Relaxed point defects in Sc4Pb3O12 (R3)

Each is one defect in a periodic cell, named by the atoms that it adds and removes. Nearby atoms may have rearranged, and its site needn't be the most stable one. Unless it was free, the lattice is the bulk crystal's, which may come from another functional.

One O vacancy (O71Pb18Sc24), relaxed in r2SCAN:
113
Lattice="0 -11.0866 -2.9443 -9.6013 -27.7166 -2.9443 0 16.63 -8.8328" pbc="T T T"
O -8.531 -18.198 -14.055
O -5.614 -10.143 -12.37
O -7.653 -16.363 -12.346
O -6.013 -6.78 -12.27
Pb -7.96 -18.391 -11.877
Pb -8.788 -14.464 -11.934
Pb -7.091 -8.688 -11.936
Pb -3.998 -6.258 -11.946
Pb -2.025 -0.502 -11.891
Sc -6.331 -12.073 -11.686
Sc -4.767 -2.771 -11.658
Sc -0.042 5.583 -11.564
O -8.455 -23.675 -11.28
O -8.922 -20.263 -11.303
O -6.725 -14.1 -11.272
O -3.556 1.17 -11.271
O -5.547 -4.457 -10.751
O -5.888 -1.314 -10.754
O -7.779 -10.867 -10.733
O -2.91 -2.682 -10.741
O -0.807 3.89 -10.712
O -0.991 7.234 -10.625
O -8.504 -17.997 -9.85
O -6.545 -8.655 -9.857
O -8.976 -14.917 -9.823
O -3.653 -9.779 -9.844
O -4.142 -6.623 -9.827
O -1.872 -0.359 -9.554
O -7.708 -21.896 -9.423
O -5.579 -15.635 -9.397
O -6.009 -12.26 -9.356
O -2.866 2.955 -9.364
Pb -8.185 -23.917 -8.997
Pb -7.076 -14.194 -8.988
Pb -3.972 -11.784 -9.03
Pb -2.266 -5.912 -8.956
Pb -3.451 0.947 -9.023
Pb -8.807 -19.988 -8.939
Sc -5.596 -4.907 -8.751
Sc -9.59 -33.252 -8.679
Sc -6.269 -17.576 -8.715
Sc -7.325 -10.66 -8.724
Sc -4.766 -8.352 -8.699
Sc -2.485 -2.355 -8.728
Sc -0.809 3.334 -8.712
Sc -1.518 7.17 -8.669
Sc -0.013 0.007 -8.624
O -6.712 -19.6 -8.351
O -8.415 -29.211 -8.335
O -8.855 -25.936 -8.316
O -3.636 -4.316 -8.332
O -4.154 -1.078 -8.332
O -1.908 5.235 -8.329
O -7.729 -16.441 -7.791
O -5.602 -9.968 -7.788
O -2.948 -8.143 -7.815
O -5.939 -6.815 -7.849
O -0.634 -1.812 -7.795
O -0.991 1.532 -7.73
O -8.426 -23.582 -6.895
O -3.655 -15.288 -6.871
O -6.63 -14.133 -6.883
O -4.154 -12.158 -6.926
O -1.814 -5.824 -6.858
O -8.849 -20.528 -6.84
O -5.926 -17.785 -6.453
O -2.82 -2.562 -6.47
O -7.618 -27.499 -6.439
O -5.636 -21.205 -6.443
O -0.783 3.751 -6.409
O -1.158 7.066 -6.426
Pb -8.781 -25.606 -6.071
Pb -7.021 -19.667 -6.058
Pb -8.146 -29.482 -6.027
Pb -3.9 -17.301 -6.037
Pb -2.275 -11.471 -6.03
Pb -3.371 -4.55 -6.038
Sc -6.358 -23.182 -5.799
Sc -7.28 -16.199 -5.779
Sc -5.651 -10.476 -5.804
Sc -2.537 -7.962 -5.819
Sc -0.782 -2.184 -5.75
Sc -1.462 1.751 -5.769
Sc -4.813 -13.84 -5.74
O -8.833 -31.452 -5.404
O -6.735 -25.199 -5.377
O -3.675 -9.865 -5.421
O -4.067 -6.552 -5.42
O -1.896 -0.286 -5.431
O -0.736 -7.336 -4.993
O -2.967 -13.61 -4.873
O -5.913 -12.325 -4.888
O -1.065 -4.017 -4.86
O -7.81 -22.12 -4.77
O -5.569 -15.496 -4.837
O -6.606 -19.734 -3.954
O -4.174 -17.712 -3.971
O -8.458 -29.088 -3.905
O -8.979 -25.999 -3.94
O -3.625 -20.895 -3.944
O -1.818 -11.291 -3.9
O -2.853 -8.148 -3.546
O -0.766 -1.79 -3.484
O -1.178 1.509 -3.513
Pb -3.465 -10.127 -3.126
Sc -0.782 -7.755 -3.033
Sc -5.516 -16.101 -2.879
Sc -7.309 -21.757 -2.824
Sc -2.522 -13.517 -2.831
Sc -1.475 -3.767 -2.832
O -1.775 -5.853 -2.65
O -4.123 -12.133 -2.452
O -1.149 -3.851 -0.638
